Relaxed structures: Pnma PrScO3(100) on F-43m AlP(110)

1 cell of PrScO3(100) on 2 of AlP(110), with [001] along [001]; the film is strained by −2.6% and −3.9% in the plane and +2.8% along its normal. The learned potential PET-MAD placed the film on the substrate, for up to three pairs of terminations. DFT then relaxed up to 6 Å on each side of the interface, with the rest of the substrate held and the rest of the film rigid, and the same atoms of each slab alone.

The interface (20 Al, 42 O, 20 P, 14 Pr and 14 Sc atoms), relaxed in r2SCAN+rVV10:
110
Lattice="0 5.4636 0 -7.7267 0 0 0 0 53.76" pbc="T T F"
P -3.868 1.223 7.443
P -0.005 1.223 7.443
Al -5.799 2.326 8.051
Al -1.936 2.326 8.051
Al -3.864 0.003 9.465
Al -0.001 0.003 9.465
P -5.797 4.099 9.56
P -1.934 4.099 9.56
P -3.863 1.342 11.459
P 0 1.342 11.459
Al -5.794 2.717 11.497
Al -1.93 2.717 11.497
Al -3.863 0 13.405
Al 0 0 13.405
P -5.795 4.098 13.405
P -1.932 4.098 13.405
P -3.863 1.366 15.337
P 0 1.366 15.337
Al -5.795 2.732 15.337
Al -1.932 2.732 15.337
Al -3.863 0 17.268
Al 0 0 17.268
P -5.795 4.098 17.268
P -1.932 4.098 17.268
P -3.863 1.366 19.2
P 0 1.366 19.2
Al -5.795 2.732 19.2
Al -1.932 2.732 19.2
P -1.931 4.1 21.133
Al -7.719 5.459 21.126
Al -3.869 5.459 21.127
P -5.794 4.081 21.151
P -3.86 1.368 23.056
P 0.001 1.368 23.055
Al -5.793 2.736 23.111
Al -1.93 2.727 23.061
Al -3.773 5.407 24.921
Al -0.084 5.407 24.92
P -1.929 3.93 25.07
P -5.792 4.068 25.073
O -3.688 0.787 26.485
O -0.167 0.788 26.485
Sc -3.789 2.598 27.46
Sc -0.064 2.599 27.459
Pr -5.79 5.459 27.636
O -5.79 2.258 27.778
O -1.926 2.979 28.015
Pr -1.927 5.36 27.961
O -7.387 4.19 28.766
O -4.193 4.189 28.765
O -3.594 1.419 29.257
O -0.259 1.42 29.256
Pr -5.792 2.656 30.125
O -1.926 4.804 30.334
Sc -3.849 5.291 30.55
Sc -0.003 5.295 30.552
O -5.789 0.364 30.658
Pr -1.928 2.505 30.703
O -7.316 3.637 31.69
O -4.266 3.629 31.684
O -3.463 0.906 32.271
O -0.377 0.925 32.268
Pr -5.788 5.24 33.082
O -1.938 3.134 33.226
Sc -7.723 2.582 33.457
Sc -3.86 2.582 33.458
O -5.782 2.035 33.69
Pr -1.931 5.39 33.828
O -7.339 4.243 34.639
O -4.251 4.262 34.637
O -3.478 1.511 35.258
O -0.392 1.53 35.259
Pr -5.794 2.661 36.071
O -1.919 4.768 36.207
Sc -7.722 5.315 36.438
Sc -3.859 5.315 36.44
O -5.801 0.403 36.671
Pr -1.925 2.507 36.814
O -7.327 3.637 37.626
O -4.243 3.657 37.63
O -3.463 0.906 38.239
O -0.377 0.925 38.236
Pr -5.788 5.24 39.051
O -1.938 3.134 39.195
Sc -7.723 2.582 39.425
Sc -3.86 2.582 39.426
O -5.782 2.035 39.659
Pr -1.931 5.39 39.797
O -7.339 4.243 40.608
O -4.251 4.262 40.605
O -3.478 1.511 41.226
O -0.392 1.53 41.228
Pr -5.797 2.656 42.035
O -1.934 4.761 42.225
Sc -7.724 5.331 42.424
Sc -3.872 5.33 42.427
O -5.799 0.4 42.643
Pr -1.936 2.47 42.807
O -7.372 3.635 43.589
O -4.222 3.632 43.59
O -3.484 0.972 44.183
O -0.383 0.973 44.181
Pr -5.8 5.339 45.137
Sc -7.641 2.73 45.355
Sc -3.958 2.729 45.359
O -1.935 2.841 45.493
Pr -1.936 5.312 45.743
O -5.799 2.065 45.798
O -7.607 4.502 46.313
O -3.993 4.5 46.316

The strained slab of Pnma PrScO3(100) alone (42 O, 14 Pr and 14 Sc atoms), relaxed in r2SCAN+rVV10:
70
Lattice="0 5.4636 0 -7.7267 0 0 0 0 33.6" pbc="T T F"
O -3.71 0.676 6.95
O -0.139 0.676 6.95
O -1.924 3.124 7.461
Pr -5.787 5.344 7.56
O -5.787 2.284 7.843
Sc -3.747 2.429 7.891
Sc -0.1 2.43 7.89
Pr -1.924 5.288 8.173
O -7.329 4.188 9.075
O -4.245 4.186 9.075
O -3.474 1.526 9.668
O -0.374 1.528 9.667
Pr -5.789 2.702 10.411
O -1.923 4.739 10.607
Sc -7.719 5.292 10.826
Sc -3.854 5.289 10.824
O -5.786 0.418 11.008
Pr -1.925 2.49 11.24
O -4.269 3.643 12.027
O -7.308 3.651 12.031
O -3.461 0.903 12.627
O -0.375 0.922 12.624
Pr -5.785 5.237 13.438
O -1.936 3.131 13.582
Sc -7.72 2.58 13.813
Sc -3.858 2.579 13.814
O -5.78 2.032 14.046
Pr -1.929 5.387 14.184
O -7.336 4.24 14.995
O -4.248 4.26 14.993
O -3.476 1.508 15.614
O -0.389 1.527 15.616
Pr -5.791 2.658 16.427
O -1.916 4.765 16.563
Sc -7.719 5.312 16.794
Sc -3.857 5.313 16.796
O -5.799 0.4 17.027
Pr -1.922 2.504 17.17
O -7.324 3.634 17.983
O -4.241 3.654 17.986
O -3.461 0.903 18.595
O -0.375 0.922 18.592
Pr -5.785 5.237 19.407
O -1.936 3.131 19.551
Sc -7.72 2.58 19.782
Sc -3.858 2.579 19.782
O -5.78 2.032 20.015
Pr -1.929 5.387 20.153
O -7.336 4.24 20.964
O -4.248 4.26 20.961
O -3.476 1.508 21.582
O -0.389 1.527 21.584
Pr -5.794 2.653 22.391
O -1.931 4.758 22.581
Sc -7.722 5.328 22.78
Sc -3.869 5.327 22.783
O -5.796 0.397 22.999
Pr -1.933 2.467 23.163
O -7.369 3.632 23.945
O -4.219 3.629 23.946
O -3.482 0.969 24.539
O -0.381 0.97 24.537
Pr -5.798 5.336 25.493
Sc -7.638 2.727 25.711
Sc -3.955 2.726 25.715
O -1.932 2.839 25.849
Pr -1.933 5.309 26.099
O -5.796 2.062 26.154
O -7.604 4.499 26.67
O -3.991 4.497 26.672
